Relaxed structures from a DFT study of ZrCp(NMe2)3 adsorbed on Ru(0001), with a full layer of H in fcc hollows

They can include metastable forms and reference structures, such as a clean host or a free molecule. Learned potentials proposed many of the starting structures, and made any amorphous part.

A slab (C11H39N3Ru64Zr), relaxed in vdW-DF2 with the first 32 atoms held:
118
Lattice="11.1785 0 0 -5.5893 9.6809 0 0 0 32.1222" pbc="T T F"
Ru 0 1.613 5.181
Ru 2.795 1.613 5.181
Ru 5.589 1.613 5.181
Ru 8.384 1.613 5.181
Ru -1.398 4.034 5.181
Ru 1.398 4.034 5.181
Ru 4.191 4.034 5.181
Ru 6.987 4.034 5.181
Ru -2.795 6.455 5.181
Ru 0 6.455 5.181
Ru 2.795 6.455 5.181
Ru 5.589 6.455 5.181
Ru -4.191 8.874 5.181
Ru -1.398 8.874 5.181
Ru 1.398 8.874 5.181
Ru 4.191 8.874 5.181
Ru 1.398 0.807 7.384
Ru 4.191 0.807 7.384
Ru 6.987 0.807 7.384
Ru 9.782 0.807 7.384
Ru 0 3.227 7.384
Ru 2.795 3.227 7.384
Ru 5.589 3.227 7.384
Ru 8.384 3.227 7.384
Ru -1.398 5.647 7.384
Ru 1.398 5.647 7.384
Ru 4.191 5.647 7.384
Ru 6.987 5.647 7.384
Ru -2.795 8.068 7.384
Ru 0 8.068 7.384
Ru 2.795 8.068 7.384
Ru 5.589 8.068 7.384
Ru 0.006 1.608 9.558
Ru 2.801 1.609 9.562
Ru 5.597 1.61 9.566
Ru 8.387 1.611 9.569
Ru -1.393 4.032 9.57
Ru 1.404 4.033 9.559
Ru 4.198 4.029 9.571
Ru 6.993 4.029 9.568
Ru -2.787 6.451 9.57
Ru 0.004 6.453 9.568
Ru 2.802 6.45 9.565
Ru 5.592 6.452 9.573
Ru -4.185 8.872 9.567
Ru -1.389 8.87 9.563
Ru 1.402 8.872 9.571
Ru 4.199 8.87 9.562
Ru 1.402 0.838 11.728
Ru 9.81 0.812 11.744
Ru 0.039 3.205 11.713
Ru 2.77 3.209 11.715
Ru 6.994 5.639 11.745
Ru -2.783 8.059 11.743
Ru 2.804 8.059 11.747
Ru 5.594 8.062 11.748
Ru 4.186 0.811 11.75
Ru 6.987 0.804 11.752
Ru 5.605 3.226 11.752
Ru 8.385 3.231 11.753
Ru -1.397 5.643 11.752
Ru 1.408 5.623 11.751
Ru 4.201 5.645 11.754
Ru 0.006 8.067 11.754
H 2.805 9.675 12.75
H 0.026 0.025 12.789
H 2.784 0.034 12.771
H 5.59 -0.001 12.781
H -1.368 2.417 12.763
H 4.185 2.414 12.755
H 7 2.408 12.791
H -2.779 4.833 12.794
H 0.022 4.819 12.758
H 2.787 4.818 12.777
H 5.587 4.832 12.784
H -4.185 7.269 12.759
H -1.382 7.256 12.782
H 1.407 7.254 12.77
H 4.198 7.258 12.785
H 0.978 1.874 14.328
H -2.594 8.046 14.818
H 8.963 1.076 14.851
H 6.816 6.325 14.852
H 2.803 3.317 14.96
H 0.637 4.156 15.032
H 3.693 8.109 14.994
H 3.167 1.603 15.165
N 1.089 2.08 15.339
H -0.776 3.125 15.292
C 2.549 2.421 15.531
C 0.25 3.309 15.602
C 9.134 0.515 15.757
C 6.501 6.645 15.849
C 3.698 8.786 15.836
H 5.425 6.504 15.926
C -2.866 8.272 15.853
H -2.584 9.317 16.043
N -4.316 8.054 16.086
H -2.261 7.647 16.525
Zr 0.393 0.143 16.611
H 2.736 2.586 16.593
H 6.998 5.997 16.587
H 0.286 3.544 16.668
C 9.208 1.042 17.083
C 3.884 8.44 17.205
H 9.105 2.082 17.356
H 4.031 7.445 17.597
C 3.824 9.638 17.98
N 1.381 0.711 18.371
H -2.834 8.781 18.514
H 0.114 2.391 18.692
H 9.505 0.024 19.053
C -3.145 9.657 19.079
H 3.325 0.615 19.239
C 0.928 1.853 19.184
H 1.746 2.568 19.351
H -3.491 9.32 20.067
H 0.568 1.526 20.172
